Relaxed structures: Fd-3m SrPd2(100) on I-42m Cu2HgSiTe4(001)

5 cells of SrPd2(100) on 4 of Cu2HgSiTe4(001), with [031] along [100]; the film is strained by −1.2% and −1.2% in the plane and +1.6% along its normal. The learned potential PET-MAD placed the film on the substrate, for up to three pairs of terminations. DFT then relaxed up to 6 Å on each side of the interface, with the rest of the substrate held and the rest of the film rigid, and the same atoms of each slab alone.

The strained slab of Fd-3m SrPd2(100) alone (60 Pd and 30 Sr atoms), relaxed in r2SCAN+rVV10:
90
Lattice="12.2426 0 0 0 12.2426 0 0 0 24" pbc="T T F"
Pd 5.029 0.006 6.598
Pd 11.149 0.005 6.598
Pd 3.804 2.454 6.598
Pd 9.926 2.454 6.598
Pd 2.58 4.903 6.598
Pd 8.7 4.902 6.598
Pd 1.355 7.351 6.598
Pd 7.477 7.351 6.598
Pd 0.132 9.8 6.598
Pd 6.252 9.8 6.598
Sr 8.088 0.005 6.925
Sr 0.743 2.453 6.925
Sr 5.64 4.902 6.925
Sr 10.537 7.35 6.925
Sr 3.191 9.799 6.925
Pd 3.169 0.606 8.464
Pd 5.664 1.853 8.464
Pd 8.066 3.055 8.464
Pd 10.561 4.301 8.464
Pd 0.72 5.503 8.464
Pd 3.216 6.75 8.464
Pd 5.617 7.952 8.464
Pd 8.113 9.198 8.464
Pd 10.514 10.4 8.464
Pd 0.767 11.647 8.464
Sr 10.537 1.228 9.318
Sr 3.191 3.676 9.318
Sr 8.088 6.125 9.318
Sr 0.743 8.573 9.318
Sr 5.64 11.022 9.318
Pd 1.348 1.246 10.379
Pd 7.486 1.211 10.378
Pd 0.141 3.659 10.378
Pd 6.245 3.694 10.379
Pd 5.038 6.108 10.378
Pd 11.142 6.143 10.379
Pd 3.797 8.591 10.379
Pd 9.935 8.556 10.378
Pd 2.589 11.005 10.378
Pd 8.694 11.04 10.379
Sr 4.416 1.228 11.322
Sr 9.313 3.676 11.322
Sr 1.968 6.125 11.322
Sr 6.865 8.573 11.322
Sr 11.762 11.022 11.322
Pd 9.316 0.617 12.349
Pd 1.971 3.065 12.349
Pd 6.868 5.514 12.349
Pd 11.765 7.963 12.349
Pd 4.419 10.411 12.349
Pd 11.763 1.84 12.35
Pd 4.417 4.289 12.35
Pd 9.314 6.737 12.35
Pd 1.968 9.186 12.35
Pd 6.866 11.634 12.35
Sr 1.968 0.004 13.308
Sr 6.865 2.453 13.308
Sr 11.762 4.901 13.308
Sr 4.417 7.35 13.308
Sr 9.313 9.798 13.308
Pd 11.148 0.011 14.36
Pd 9.931 2.447 14.361
Pd 3.802 2.46 14.36
Pd 2.585 4.895 14.361
Pd 8.699 4.908 14.36
Pd 7.482 7.344 14.361
Pd 1.353 7.357 14.36
Pd 0.136 9.793 14.361
Pd 6.25 9.805 14.36
Pd 5.034 12.241 14.361
Sr 8.085 0.002 15.22
Sr 0.739 2.451 15.22
Sr 5.636 4.899 15.22
Sr 10.533 7.348 15.22
Sr 3.188 9.796 15.22
Pd 3.157 0.599 16.278
Pd 5.674 1.855 16.283
Pd 8.054 3.047 16.278
Pd 10.571 4.304 16.283
Pd 0.708 5.496 16.278
Pd 3.225 6.752 16.283
Pd 5.605 7.944 16.278
Pd 8.122 9.201 16.283
Pd 10.502 10.393 16.278
Pd 0.777 11.649 16.283
Sr 10.531 1.229 17.401
Sr 3.186 3.677 17.401
Sr 8.083 6.126 17.401
Sr 0.737 8.575 17.401
Sr 5.634 11.023 17.401
